Relaxed structures from a DFT study of one Xe atom in amorphous SiO2 with one OH group to six Si (modelled as Si36O75H6)

They can include metastable forms, forms that only their symmetry keeps from distorting, and reference structures, such as a clean host or a free molecule. Many lattices were held, and may come from another functional. Learned potentials proposed many of the starting structures, and made any amorphous part.

A cell of the film with one added Xe (6 H, 75 O, 36 Si and 1 Xe atoms), relaxed in r2SCAN+rVV10:
118
Lattice="11.7475 0.0264 -0.0917 0.0264 11.8436 -0.0586 -0.0916 -0.0584 12.0127" pbc="T T T"
Si 2.795 6.485 0.073
Si 5.594 10.476 0.13
O 9.141 10.746 0.266
Si 9.97 7.424 0.37
O 1.925 7.807 0.419
O 2.036 5.149 0.538
O 9.596 5.87 0.522
O 0.503 9.99 0.462
Si 9.51 0.429 0.65
O 11.127 0.49 0.83
Si 10.034 4.339 0.82
O 4.243 6.731 0.753
O 4.934 9.328 1.047
O 6.027 11.774 0.989
Si 2.74 1.571 1.12
O 1.97 0.168 1.325
Si 0.558 11.298 1.401
O 11.469 4.355 1.544
O 1.803 2.771 1.623
Si 1.327 4.302 1.705
O 8.94 3.595 1.763
Si 4.753 7.891 1.758
O 10.429 8.062 1.773
O 4.111 1.553 1.973
O 8.909 0.955 2.062
Si 5.605 0.997 2.205
O 6.663 2.216 2.232
O 6.185 7.473 2.403
Si 8.248 2.352 2.564
O 7.496 9.779 2.837
O 3.586 8.03 2.875
O 0.359 10.88 2.948
O 1.773 5.001 3.087
H 6.99 10.562 3.107
Si 10.173 7.797 3.339
Si 7.176 8.301 3.398
O 5.695 0.151 3.598
O 8.591 7.543 3.587
O 10.987 6.468 3.755
O 8.431 2.532 4.171
O 10.756 9.052 4.155
Si 3.246 8.781 4.253
Si 0.316 9.978 4.284
O 4.12 10.12 4.323
O 1.669 9.057 4.398
O 2.252 2.896 4.559
Si 1.916 4.48 4.6
O 6.968 4.577 4.71
O 6.427 8.362 4.829
Si 4.796 11.504 4.778
O 4.942 2.66 4.9
H 5.388 3.522 4.913
O 9.642 4.657 5.045
Si 10.912 5.617 5.126
O 3.513 0.619 5.156
Si 8.306 3.781 5.2
H 6.683 5.367 5.203
Si 3.474 2.219 5.379
O 0.509 4.703 5.388
O 3.151 5.189 5.353
H 3.26 6.157 5.418
O 3.86 7.815 5.445
O 0.149 10.916 5.582
Si 5.416 7.887 5.977
O 5.775 11.29 6.044
O 10.765 6.678 6.33
O 5.897 6.407 6.442
O 8.181 3.433 6.789
O 3.084 2.507 6.934
H 0.233 3.327 6.953
O 5.509 8.927 7.189
Si 0.039 10.759 7.191
Si 6.158 10.407 7.347
O 5.062 4.116 7.441
O 11.381 2.92 7.484
O 7.751 10.242 7.479
O 1.161 9.68 7.609
O 10.342 10.241 7.567
Si 5.717 5.538 7.817
Si 10.172 6.737 7.833
O 0.324 0.332 7.93
O 9.05 7.933 7.904
Si 3.656 3.557 8.003
Si 8.373 4.215 8.207
O 9.596 5.265 8.183
O 2.312 7.418 8.212
Si 9.03 9.543 8.181
O 2.654 4.81 8.279
O 7.121 5.216 8.495
Si 0.067 1.758 8.633
Si 1.973 8.905 8.745
O 5.524 11.088 8.668
O 4.713 6.375 8.758
O 11.395 7.064 8.817
Si 3.096 6.222 8.936
O 3.418 9.581 8.981
O 3.113 0.308 9.309
O 3.894 2.803 9.41
O 8.483 3.125 9.397
O 1.351 2.189 9.518
Si 4.136 10.917 9.489
O 10.599 1.619 9.587
H 11.212 7.184 9.767
O 8.946 9.815 9.779
Si 2.822 1.739 9.988
O 1.187 8.985 10.157
Si 9.498 2.411 10.442
O 2.823 6.287 10.503
O 4.389 10.863 11.075
Si 8.342 9.648 11.267
O 6.752 9.867 11.291
O 10.121 3.557 11.4
O 11.147 7.672 11.395
O 8.853 1.31 11.452
O 2.989 1.717 11.577
Si 0.725 8.608 11.644
Xe 6.018 4.197 11.662
O 8.601 8.134 11.783

A cell of the film with one added Xe (6 H, 75 O, 36 Si and 1 Xe atoms), relaxed in r2SCAN+rVV10:
118
Lattice="11.7475 0.0264 -0.0917 0.0264 11.8436 -0.0586 -0.0916 -0.0584 12.0127" pbc="T T T"
Si 2.768 6.435 0.115
Si 5.599 10.44 0.12
Si 9.988 7.447 0.342
O 9.111 10.794 0.327
O 9.614 5.894 0.383
O 1.93 7.782 0.463
O 0.485 9.973 0.483
Si 9.502 0.483 0.644
O 1.978 5.119 0.582
Si 10 4.358 0.689
O 11.117 0.499 0.847
O 4.241 6.625 0.769
O 4.979 9.211 0.952
O 5.984 11.711 1.036
Si 2.697 1.557 1.124
O 1.957 0.136 1.293
Si 0.54 11.292 1.407
O 8.797 3.688 1.541
O 11.386 4.308 1.507
O 1.734 2.728 1.649
Si 1.244 4.256 1.721
Si 4.795 7.809 1.728
O 10.469 8.011 1.767
O 8.881 1.096 2.009
O 4.059 1.518 1.986
O 6.571 2.253 2.085
Si 5.566 0.993 2.192
Si 8.143 2.487 2.418
O 6.217 7.396 2.398
O 7.43 9.723 2.795
O 3.65 8.017 2.857
O 0.365 10.901 2.963
O 1.666 4.939 3.115
H 6.997 10.527 3.121
Si 10.208 7.786 3.336
Si 7.182 8.248 3.399
O 5.72 0.219 3.623
O 8.626 7.546 3.588
O 11.033 6.474 3.783
O 8.298 2.799 3.995
O 10.8 9.047 4.137
Si 3.301 8.781 4.223
O 1.72 9.044 4.33
Si 0.366 9.96 4.274
O 4.175 10.125 4.303
O 2.22 2.864 4.611
Si 1.864 4.444 4.628
O 6.896 4.797 4.695
O 6.451 8.299 4.843
Si 4.839 11.509 4.791
O 4.919 2.718 4.891
H 5.282 3.617 4.901
Si 8.21 3.945 5.133
O 9.594 4.752 5.06
Xe 8.977 0.092 5.221
O 3.555 0.617 5.189
Si 10.909 5.643 5.159
O 3.112 5.179 5.336
H 6.574 5.491 5.3
Si 3.478 2.216 5.402
O 0.468 4.67 5.439
H 3.21 6.146 5.416
O 3.875 7.819 5.435
O 0.258 10.85 5.607
Si 5.417 7.889 6
O 5.818 11.274 6.057
O 10.797 6.71 6.363
O 5.871 6.431 6.542
O 8.081 3.507 6.706
H 0.189 3.311 6.903
O 3.119 2.489 6.966
O 5.497 8.944 7.197
Si 0.088 10.707 7.209
O 11.365 2.845 7.417
Si 6.178 10.404 7.38
O 5.074 4.124 7.467
O 1.191 9.623 7.641
O 7.758 10.175 7.574
O 10.387 10.191 7.592
O 0.38 0.286 7.931
Si 5.72 5.536 7.902
Si 10.213 6.701 7.872
Si 3.674 3.553 8.028
O 9.108 7.905 8.018
O 9.597 5.226 8.132
Si 8.353 4.201 8.16
O 2.373 7.406 8.247
Si 9.078 9.521 8.248
O 2.659 4.8 8.28
Si 0.09 1.726 8.591
O 7.13 5.202 8.563
O 5.539 11.12 8.678
Si 2.03 8.888 8.777
O 4.721 6.32 8.889
O 11.455 6.937 8.859
Si 3.095 6.186 8.99
O 3.458 9.598 8.983
O 3.126 0.328 9.327
O 8.483 3.06 9.301
O 10.62 1.572 9.541
O 1.362 2.206 9.473
O 3.911 2.827 9.452
Si 4.153 10.94 9.501
H 11.274 7.111 9.802
O 9.029 9.858 9.834
Si 2.819 1.76 9.996
O 1.258 8.973 10.195
Si 9.512 2.388 10.361
O 2.752 6.231 10.542
O 4.39 10.869 11.088
O 10.136 3.567 11.28
Si 8.362 9.697 11.295
O 6.774 9.914 11.252
O 8.872 1.312 11.399
O 11.163 7.699 11.372
O 2.943 1.747 11.588
Si 0.754 8.601 11.668
O 8.611 8.187 11.82

A cell of the film with one added Xe (6 H, 75 O, 36 Si and 1 Xe atoms), relaxed in r2SCAN+rVV10:
118
Lattice="11.7475 0.0264 -0.0917 0.0264 11.8436 -0.0586 -0.0916 -0.0584 12.0127" pbc="T T T"
Si 5.604 10.577 0.048
Si 2.793 6.545 0.077
O 9.09 10.723 0.34
O 9.596 5.807 0.421
Si 9.982 7.364 0.362
O 0.491 10.011 0.432
O 4.292 6.977 0.527
O 1.849 7.8 0.474
Si 9.473 0.41 0.7
O 2.245 5.177 0.709
O 11.096 0.48 0.825
Si 10.085 4.301 0.773
O 6.157 11.8 0.939
O 4.752 9.563 0.963
Si 2.696 1.517 1.18
O 11.552 4.399 1.421
Si 0.492 11.27 1.439
O 1.906 0.152 1.531
Si 4.74 8.091 1.622
O 1.858 2.78 1.704
O 9.022 3.594 1.791
Si 1.391 4.315 1.763
O 10.511 7.876 1.796
O 4.147 1.498 1.891
Si 5.658 1.004 2.133
O 8.939 0.959 2.133
O 6.712 2.222 2.124
O 6.236 7.832 2.198
Si 8.267 2.372 2.577
Xe 5.179 4.797 2.624
O 3.614 8.068 2.79
O 0.162 10.779 2.94
O 1.687 4.974 3.2
O 7.694 9.883 3.16
Si 10.162 7.622 3.348
H 7.142 10.672 3.276
Si 7.192 8.375 3.395
O 8.543 7.467 3.491
O 5.726 0.21 3.553
O 10.825 6.224 3.805
O 8.303 2.587 4.185
Si 3.265 8.804 4.18
O 10.791 8.833 4.195
H 7.893 5.722 4.28
O 1.689 9.085 4.318
Si 0.259 9.877 4.272
O 4.163 10.136 4.251
O 2.309 2.902 4.662
Si 2.008 4.498 4.698
Si 4.853 11.508 4.728
O 6.396 8.169 4.779
O 7.603 5.07 4.936
O 3.578 0.608 5.191
O 4.982 2.698 5.173
O 10.075 4.146 5.204
Si 10.981 5.467 5.229
Si 8.509 3.773 5.285
O 3.314 5.175 5.35
H 5.222 3.596 5.443
H 3.376 6.147 5.427
O 3.825 7.832 5.381
Si 3.486 2.185 5.518
O 0.723 4.888 5.604
O 0.069 10.798 5.579
O 5.904 11.258 5.926
Si 5.367 7.831 5.962
O 10.549 6.551 6.338
O 5.698 6.393 6.574
O 8.134 3.412 6.832
O 3.03 2.442 7.061
H 0.22 3.34 7.067
O 5.483 8.952 7.106
Si 0.006 10.694 7.194
Si 6.18 10.402 7.273
O 11.318 2.906 7.522
O 7.753 10.192 7.528
O 4.992 4.066 7.578
O 1.206 9.708 7.625
O 10.35 10.116 7.617
O 0.224 0.304 7.878
Si 5.63 5.516 7.922
Si 10.093 6.653 7.886
O 8.994 7.863 8.011
Si 3.566 3.537 8.114
O 2.354 7.443 8.206
Si 9.016 9.477 8.247
Si 8.284 4.178 8.274
O 2.562 4.808 8.28
O 9.535 5.197 8.316
O 5.481 11.164 8.512
Si -0.052 1.697 8.635
O 7.052 5.194 8.562
O 11.397 6.992 8.763
Si 2.01 8.92 8.76
Si 3.013 6.2 8.98
O 4.642 6.274 8.955
O 3.447 9.601 9.043
O 3.048 0.333 9.23
Si 4.141 10.998 9.402
O 10.44 1.519 9.536
O 8.352 3.081 9.469
O 1.202 2.107 9.57
O 3.728 2.842 9.563
H 11.265 7.136 9.718
O 8.951 9.785 9.841
Si 2.683 1.691 10.024
O 1.197 8.958 10.159
Si 9.408 2.34 10.453
O 2.581 6.262 10.514
O 4.511 11.094 10.959
Si 8.331 9.613 11.322
O 6.733 9.797 11.299
O 10.126 3.452 11.386
O 11.115 7.686 11.358
O 8.777 1.266 11.503
O 2.791 1.552 11.607
Si 0.698 8.608 11.64
O 8.598 8.117 11.876

A cell of the film with one added Xe (6 H, 75 O, 36 Si and 1 Xe atoms), relaxed in r2SCAN+rVV10:
118
Lattice="11.7475 0.0264 -0.0917 0.0264 11.8436 -0.0586 -0.0916 -0.0584 12.0127" pbc="T T T"
Si 2.625 6.464 0.047
Si 5.417 10.469 0.117
O 9.543 5.888 0.154
Si 9.918 7.446 0.224
O 9.057 10.807 0.348
O 1.795 5.143 0.441
O 1.793 7.814 0.399
O 0.397 10.031 0.458
Si 9.426 0.509 0.64
Si 9.886 4.367 0.585
O 11.04 0.554 0.842
O 4.064 6.624 0.786
O 4.804 9.218 0.912
O 5.672 11.757 1.062
Si 2.647 1.62 1.21
O 1.892 0.193 1.264
O 8.65 3.735 1.437
Si 0.471 11.346 1.38
O 11.24 4.359 1.461
O 1.58 2.759 1.578
Si 1.102 4.291 1.619
Si 4.622 7.834 1.711
O 10.424 7.849 1.697
O 8.8 1.157 1.988
O 6.467 2.239 2.137
O 3.903 1.594 2.232
Si 5.414 1.019 2.283
Si 8.047 2.546 2.385
O 6.051 7.43 2.375
O 3.502 8.103 2.842
O 7.24 9.769 2.873
O 0.283 10.918 2.929
O 1.59 4.972 2.985
H 6.817 10.559 3.244
Si 10.085 7.71 3.261
Si 7.009 8.264 3.394
O 8.47 7.541 3.454
O 5.604 0.225 3.704
O 10.798 6.376 3.802
O 8.245 2.949 3.936
O 10.657 9.008 4.012
Si 3.147 8.817 4.232
Si 0.213 9.934 4.207
H 8.035 6 4.287
O 1.556 9.016 4.32
O 3.936 10.214 4.37
Si 2.02 4.552 4.471
O 2.264 2.944 4.555
O 3.434 5.203 4.895
O 7.739 5.348 4.943
O 6.332 8.196 4.862
Si 4.727 11.521 4.887
H 4.993 3.848 5.025
O 4.917 2.884 5.115
O 10.171 4.238 5.145
Si 8.568 3.975 5.15
Si 11.066 5.578 5.187
H 3.444 6.142 5.165
Xe 8.807 0.201 5.294
O 3.571 0.734 5.411
O 3.739 7.814 5.39
Si 3.444 2.339 5.505
O 0.847 5.075 5.451
O 0.045 10.801 5.548
Si 5.267 7.762 5.997
O 5.747 11.144 6.081
O 10.676 6.615 6.358
O 5.566 6.289 6.552
O 8.198 3.477 6.659
O 2.907 2.749 7.005
Si 11.668 10.647 7.055
H 0.823 2.944 7.193
O 5.327 8.821 7.2
Si 6.125 10.215 7.359
O 7.685 9.861 7.462
O 0.955 9.456 7.552
O 10.226 10.179 7.587
O 4.997 4.037 7.821
O 0.291 0.179 7.869
O 0.195 2.848 7.921
Si 10.289 6.589 7.928
O 2.722 5.303 7.99
Si 5.692 5.495 7.964
Si 3.415 3.833 8.088
Si 8.381 4.17 8.128
O 9.685 5.117 8.239
O 9.222 7.798 8.217
Si 9.002 9.408 8.284
O 7.19 5.226 8.427
O 2.816 7.889 8.398
Si 1.999 9.22 8.738
O 3.026 10.462 8.709
O 5.643 10.933 8.714
Si 0.182 1.488 8.793
O 11.64 6.797 8.787
Si 3.24 6.476 8.995
O 4.868 6.358 9.067
O 8.407 3.005 9.262
O 3.946 0.962 9.416
Si 4.234 11.224 9.44
O 10.543 1.499 9.512
O 3.109 3.365 9.6
H 11.481 6.993 9.727
O 8.84 9.892 9.826
O 1.365 1.403 9.903
Si 2.874 1.889 10.188
O 1.259 9.14 10.175
Si 9.437 2.333 10.316
O 2.68 6.318 10.476
O 4.248 10.78 10.989
O 10.087 3.498 11.233
O 11.064 7.812 11.248
Si 8.25 9.735 11.323
O 8.774 1.285 11.368
O 6.671 9.992 11.36
Si 0.669 8.689 11.598
O 3.166 1.856 11.763
O 8.516 8.22 11.827

A cell of the film (6 H, 75 O and 36 Si atoms), relaxed in r2SCAN+rVV10:
117
Lattice="11.7475 0.0264 -0.0917 0.0264 11.8436 -0.0586 -0.0916 -0.0584 12.0127" pbc="T T T"
Si 2.776 6.445 0.085
Si 5.571 10.46 0.123
O 9.108 10.738 0.286
Si 9.945 7.405 0.368
O 1.906 7.767 0.445
O 2.037 5.097 0.549
O 9.562 5.852 0.49
O 0.486 9.959 0.476
Si 9.481 0.425 0.642
O 11.1 0.471 0.817
Si 10.002 4.323 0.787
O 4.237 6.686 0.754
O 4.919 9.293 1.021
O 5.999 11.749 0.999
Si 2.702 1.54 1.161
O 1.932 0.137 1.371
Si 0.514 11.271 1.411
O 11.441 4.333 1.502
O 1.768 2.738 1.674
O 8.901 3.606 1.744
Si 1.294 4.272 1.71
Si 4.734 7.865 1.75
O 10.383 8.008 1.795
O 8.879 0.969 2.047
O 4.081 1.52 2.002
Si 5.591 0.996 2.196
O 6.629 2.234 2.168
O 6.162 7.472 2.421
Si 8.208 2.364 2.547
O 7.517 9.762 2.846
O 3.569 8.031 2.867
O 0.267 10.849 2.95
O 1.713 4.998 3.084
H 7.054 10.571 3.119
Si 10.137 7.732 3.36
Si 7.143 8.305 3.421
O 5.727 0.189 3.609
O 8.539 7.486 3.611
O 10.906 6.377 3.767
O 8.378 2.527 4.157
H 7.769 5.702 4.208
Si 3.236 8.809 4.236
O 10.741 8.977 4.177
Si 0.273 9.946 4.286
O 4.098 10.162 4.276
O 1.655 9.071 4.376
O 2.254 2.948 4.609
Si 2.006 4.549 4.597
O 7.415 4.915 4.648
Si 4.806 11.521 4.764
O 6.408 8.387 4.852
O 4.934 2.793 4.957
H 5.136 3.736 5.029
O 3.55 0.67 5.143
O 9.986 4.337 5.109
Si 8.467 3.795 5.178
O 3.351 5.214 5.186
Si 10.996 5.577 5.171
H 3.42 6.177 5.334
Si 3.477 2.255 5.416
O 3.844 7.865 5.441
O 0.726 4.946 5.51
O 0.105 10.883 5.585
Si 5.394 7.899 6.002
O 5.767 11.293 6.038
O 10.626 6.652 6.312
O 5.82 6.437 6.496
O 8.142 3.48 6.746
O 3.085 2.489 6.981
H 0.351 3.378 7.057
O 5.479 8.954 7.205
Si 0.01 10.745 7.197
Si 6.138 10.424 7.355
O 11.434 2.926 7.479
O 5.04 4.113 7.476
O 7.729 10.255 7.497
O 1.127 9.665 7.623
O 10.314 10.229 7.575
Si 5.687 5.548 7.837
Si 10.107 6.725 7.842
O 0.307 0.322 7.925
O 8.998 7.93 7.933
Si 3.639 3.559 8.044
Si 8.319 4.213 8.197
O 9.558 5.25 8.22
O 2.313 7.422 8.221
Si 9.001 9.542 8.197
O 2.623 4.816 8.255
O 7.084 5.213 8.528
Si 0.054 1.747 8.635
O 5.503 11.119 8.669
O 4.689 6.338 8.833
O 11.364 7.064 8.783
Si 1.959 8.903 8.754
Si 3.07 6.212 8.951
O 3.389 9.612 8.973
O 3.109 0.341 9.322
O 8.416 3.096 9.372
O 10.546 1.61 9.54
O 3.846 2.85 9.482
Si 4.117 10.938 9.49
O 1.309 2.167 9.566
H 11.207 7.167 9.739
O 8.936 9.823 9.794
Si 2.791 1.751 10.031
O 1.187 8.955 10.176
Si 9.448 2.391 10.408
O 2.753 6.259 10.512
O 4.366 10.861 11.076
Si 8.322 9.644 11.274
O 6.732 9.861 11.282
O 8.825 1.284 11.428
O 10.072 3.536 11.368
O 11.132 7.65 11.405
O 2.948 1.693 11.619
Si 0.716 8.577 11.66
O 8.584 8.13 11.786

A cell of the film with one added Xe (6 H, 75 O, 36 Si and 1 Xe atoms), relaxed in r2SCAN+rVV10:
118
Lattice="12.1212 -0.1404 -0.359 -0.1419 11.7578 -0.3131 -0.3611 -0.3112 11.8695" pbc="T T T"
O 7.978 0.92 -0.174
O 9.274 9.621 -0.202
O 0.411 0.042 0.017
Si 1.92 0.586 0.197
Si 7.608 4.336 0.208
O 10.518 1.422 0.287
O 8.805 3.335 0.61
O 7.928 5.872 0.564
O 1.766 2.093 0.746
Si 9.012 1.735 0.762
Si 2.22 3.634 0.756
O 6.281 3.774 0.923
O 2.523 11.339 0.922
O 3.45 7.658 1.155
O 3.718 3.62 1.341
Si 9.753 9.273 1.3
O 11.369 9.275 1.349
O 1.272 4.597 1.645
O 9.355 7.766 1.725
Si 8.027 6.857 1.85
Si 5.097 4.182 1.923
O 6.822 7.955 1.884
O 5.037 5.782 2.019
O 8.857 1.246 2.288
O 0.442 7.074 2.268
O 9.121 10.372 2.298
Si 3.965 6.9 2.48
Si 2.105 10.944 2.451
Si 0.224 8.613 2.716
O 1.633 9.407 2.655
Si 1.208 5.745 2.787
O 5.771 10.226 2.776
O 1.024 0.173 3.134
O 8.055 5.862 3.124
Si 6.129 8.697 3.141
O 2.717 6.183 3.215
Si 9.282 0.071 3.327
O 5.411 3.556 3.361
O 3.353 11.145 3.43
O 4.737 7.917 3.469
O 5.602 0.963 3.738
Si 4.925 11.215 3.744
O 11.669 8.51 3.83
O 10.78 0.325 3.886
H 7.988 6.147 4.043
O 0.349 2.535 4.069
O 0.417 5.165 4.062
Si 0.192 0.942 4.268
O 3.31 2.303 4.258
Si 4.932 2.343 4.286
H 7.476 0.665 4.448
O 7.128 8.67 4.406
O 8.248 0.09 4.571
H 2.859 1.864 4.993
Si 0.235 3.863 4.984
O 10.869 3.678 5.285
Si 11.14 8.701 5.334
O 5.067 10.845 5.309
O 9.552 9.062 5.383
O 0.855 0.581 5.709
Si 8.022 8.663 5.735
H 5.926 10.727 5.739
O 5.5 2.559 5.775
O 1.357 3.923 6.152
O 11.378 7.333 6.161
O 7.964 7.127 6.264
O -0.126 10.016 6.385
Xe 2.878 7.901 6.456
O 4.77 4.966 6.706
Si 0.382 11.495 6.737
Si 10.38 4.008 6.788
O 8.928 4.724 6.788
O 7.349 9.669 6.837
Si 4.879 3.381 7.011
H 5.393 5.554 7.16
O 3.385 2.78 7.312
O 11.496 5.021 7.416
O 11.46 0.313 7.533
Si 8.448 6.138 7.453
Si 1.948 3.495 7.591
Si 11.287 6.61 7.605
O 1.74 11.521 7.619
O 10.367 2.692 7.718
O 5.89 3.117 8.24
O 9.765 6.777 8.171
Si 11.554 1.746 8.279
O 0.891 2.505 8.314
O 7.181 5.951 8.429
Si 7.186 9.79 8.457
O 2.256 4.701 8.635
O 7.04 11.349 8.936
O 0.258 7.312 8.988
O 5.854 9.021 8.993
O 3.584 10.283 8.963
O 8.491 9.072 9.094
Si 2.116 10.92 9.066
H 7.219 5.328 9.178
O 0.967 9.824 9.365
Si 5.654 3.097 9.825
O 11.371 1.537 9.867
Si 4.693 9.647 9.95
O 9.848 11.066 9.9
Si 2.87 4.658 10.131
Si 0.35 8.517 10.063
O 4.275 3.849 10.178
O 10.956 8.661 10.172
Si 9.58 9.5 10.207
O 5.644 1.559 10.304
O 6.918 3.923 10.475
O 2.271 0.242 10.603
Si 6.502 0.225 10.605
O 3.12 6.157 10.648
Si 10.917 0.409 10.931
O 3.99 8.575 10.907
O 5.366 10.826 10.851
O 1.839 3.898 11.115
O 1.36 8.062 11.24
Si 2.884 7.535 11.447

A cell of the film with one added Xe (6 H, 75 O, 36 Si and 1 Xe atoms), relaxed in r2SCAN+rVV10:
118
Lattice="12.1212 -0.1404 -0.359 -0.1419 11.7578 -0.3131 -0.3611 -0.3112 11.8695" pbc="T T T"
O 7.933 0.891 -0.202
O 9.244 9.579 -0.215
O 0.389 0.017 0.014
Si 1.898 0.57 0.181
Si 7.575 4.299 0.219
O 10.474 1.389 0.267
O 8.75 3.285 0.65
O 7.884 5.831 0.592
O 1.729 2.074 0.735
Si 8.967 1.685 0.753
Si 2.212 3.604 0.776
O 6.231 3.744 0.905
O 2.516 11.33 0.902
O 3.414 7.638 1.157
Si 9.743 9.224 1.278
O 11.36 9.225 1.282
O 3.698 3.557 1.379
O 1.282 4.575 1.677
O 9.342 7.719 1.711
Si 5.073 4.155 1.931
Si 8.001 6.832 1.86
O 6.805 7.94 1.87
O 4.995 5.755 2.015
O 8.815 1.171 2.269
O 0.433 7.05 2.276
O 9.133 10.314 2.298
Si 2.095 10.934 2.428
Si 3.942 6.888 2.485
O 1.623 9.396 2.618
Si 0.216 8.602 2.676
Si 1.202 5.729 2.81
O 5.747 10.217 2.752
O 1.01 0.158 3.111
Si 6.114 8.691 3.123
O 8.021 5.862 3.152
O 2.701 6.187 3.248
Si 9.272 0.018 3.316
O 5.42 3.541 3.368
O 3.336 11.142 3.414
O 4.728 7.906 3.465
Si 4.908 11.199 3.734
O 5.596 0.948 3.759
O 11.639 8.554 3.776
O 10.769 0.309 3.86
O 0.34 2.52 4.052
O 0.4 5.149 4.078
H 7.952 6.159 4.068
Si 0.18 0.927 4.246
O 3.306 2.297 4.258
Si 4.929 2.333 4.294
O 7.13 8.682 4.374
H 7.491 0.623 4.472
O 8.248 0.024 4.568
H 2.849 1.845 4.981
Si 0.223 3.836 4.986
O 10.855 3.637 5.283
Si 11.146 8.69 5.295
O 5.044 10.799 5.293
O 9.551 9.006 5.395
O 0.844 0.566 5.686
Si 8.007 8.633 5.713
H 5.902 10.676 5.724
O 5.487 2.564 5.784
O 11.471 7.305 6.063
O 1.342 3.887 6.157
O 7.905 7.084 6.205
O -0.134 10.003 6.365
O 4.682 4.978 6.667
Si 0.362 11.487 6.716
Si 10.373 3.996 6.782
O 8.923 4.712 6.781
O 7.331 9.625 6.824
Si 4.851 3.403 7.003
H 5.303 5.598 7.076
O 3.376 2.77 7.329
O 11.493 5.022 7.378
Si 8.452 6.143 7.41
O 11.432 0.31 7.497
Si 11.316 6.62 7.52
Si 1.932 3.473 7.602
O 1.712 11.514 7.608
O 10.358 2.695 7.732
O 9.784 6.85 8.026
O 5.884 3.192 8.223
Si 11.534 1.727 8.274
O 0.877 2.483 8.326
O 7.232 5.978 8.446
Si 7.156 9.752 8.443
O 2.23 4.68 8.65
O 0.272 7.333 8.916
O 3.521 10.211 8.933
O 7.018 11.315 8.908
O 5.816 8.996 8.977
O 8.453 9.031 9.09
Si 2.078 10.904 9.053
H 7.278 5.337 9.177
O 0.905 9.839 9.365
Si 5.651 3.105 9.805
O 11.347 1.492 9.855
Si 4.651 9.622 9.928
O 9.827 11.021 9.891
Si 0.323 8.501 10.035
Si 2.861 4.642 10.14
O 10.922 8.609 10.145
O 5.636 1.551 10.231
O 4.269 3.842 10.18
Si 9.551 9.456 10.193
O 6.918 3.898 10.481
O 2.255 0.227 10.589
Si 6.469 0.209 10.561
O 3.106 6.144 10.649
O 5.308 10.83 10.802
Si 10.889 0.37 10.922
Xe 10.626 5.009 10.885
O 3.969 8.563 10.917
O 1.847 3.881 11.14
O 1.336 8.042 11.21
Si 2.859 7.52 11.446

A cell of the film with one added Xe (6 H, 75 O, 36 Si and 1 Xe atoms), relaxed in r2SCAN+rVV10:
118
Lattice="12.1212 -0.1404 -0.359 -0.1419 11.7578 -0.3131 -0.3611 -0.3112 11.8695" pbc="T T T"
O 9.329 9.834 -0.217
O 7.84 0.863 -0.123
O 0.459 0.237 0.02
Si 2.014 0.657 0.124
O 10.43 1.493 0.077
Si 7.407 4.29 0.396
O 8.665 3.298 0.547
Si 2.21 3.777 0.619
Si 8.956 1.711 0.687
O 2.058 2.175 0.683
O 7.818 5.823 0.665
O 2.549 11.342 0.827
O 3.753 4.121 0.945
O 3.489 7.459 1.145
Si 9.745 9.334 1.26
O 11.359 9.335 1.333
O 6.305 3.711 1.423
O 9.32 7.801 1.527
O 1.289 4.615 1.645
Si 8.04 6.878 1.872
Si 4.919 4.223 2.045
O 6.811 7.942 1.959
O 8.967 1.221 2.219
O 0.44 7.118 2.165
O 9.099 10.348 2.337
O 5.085 5.772 2.447
Si 2.162 10.953 2.366
Si 3.962 6.931 2.593
O 1.629 9.437 2.602
Si 1.198 5.807 2.737
Si 0.219 8.644 2.663
O 5.953 10.302 2.859
O 1.145 0.238 3.093
O 8.256 5.981 3.197
Si 6.147 8.736 3.194
Si 9.35 0.077 3.305
O 4.537 3.344 3.312
O 2.656 6.278 3.288
O 3.473 11.072 3.261
O 4.671 8.094 3.463
O 10.875 0.257 3.817
O 11.65 8.47 3.776
Si 4.98 11.23 3.765
O 5.644 1.012 3.904
O 0.309 2.542 4.037
O 0.374 5.213 3.971
H 8.053 6.266 4.096
Si 0.269 0.941 4.237
H 7.551 0.726 4.43
Si 4.752 2.262 4.465
O 7.112 8.612 4.48
O 8.359 0.206 4.576
O 3.255 1.766 4.806
Si 0.169 3.913 4.874
O 10.78 3.884 5.101
Si 11.153 8.663 5.293
O 4.988 10.81 5.331
O 9.565 9.028 5.405
H 3.038 1.348 5.647
O 0.895 0.542 5.684
O 5.549 2.906 5.717
Si 8.041 8.611 5.783
H 5.818 10.663 5.807
O 1.239 3.952 6.086
O 11.418 7.308 6.131
O 8.017 7.064 6.288
O -0.064 9.953 6.317
Si 10.467 4.039 6.669
Si 0.482 11.408 6.689
O 4.932 5.274 6.815
O 8.981 4.661 6.871
O 7.35 9.591 6.897
Si 4.933 3.671 7.006
O 3.435 3.074 7.172
O 10.73 2.613 7.35
O 11.538 5.032 7.386
H 5.551 5.78 7.367
Si 1.945 3.596 7.481
Si 8.512 6.098 7.491
O 1.868 11.374 7.534
O 11.633 0.218 7.574
Si 11.336 6.616 7.59
Si 11.78 1.711 8.172
O 9.821 6.775 8.179
O 1.142 2.42 8.256
O 5.767 3.263 8.326
O 2.102 4.829 8.527
O 7.241 5.957 8.477
Si 7.185 9.711 8.518
O 0.298 7.33 8.975
O 3.575 10.09 8.975
Si 2.16 10.846 9.035
O 6.946 11.257 8.985
Xe 8.478 2.261 9.058
O 5.889 8.9 9.081
O 8.537 9.07 9.13
H 7.222 5.37 9.248
O 0.952 9.836 9.398
O 11.502 1.611 9.759
O 10 11.08 9.762
Si 5.377 3.05 9.878
Si 2.657 4.661 10.035
Si 4.695 9.53 9.995
O 3.885 3.605 10.065
Si 0.377 8.503 10.087
O 10.987 8.644 10.221
Si 9.654 9.557 10.19
O 5.492 1.483 10.274
O 2.329 0.232 10.512
Si 6.388 0.175 10.628
O 3.116 6.1 10.579
Si 10.967 0.497 10.812
O 6.404 3.956 10.766
O 5.273 10.766 10.881
O 1.521 4.026 11.003
O 4.041 8.466 10.987
O 1.399 8.023 11.247
Si 2.904 7.433 11.457
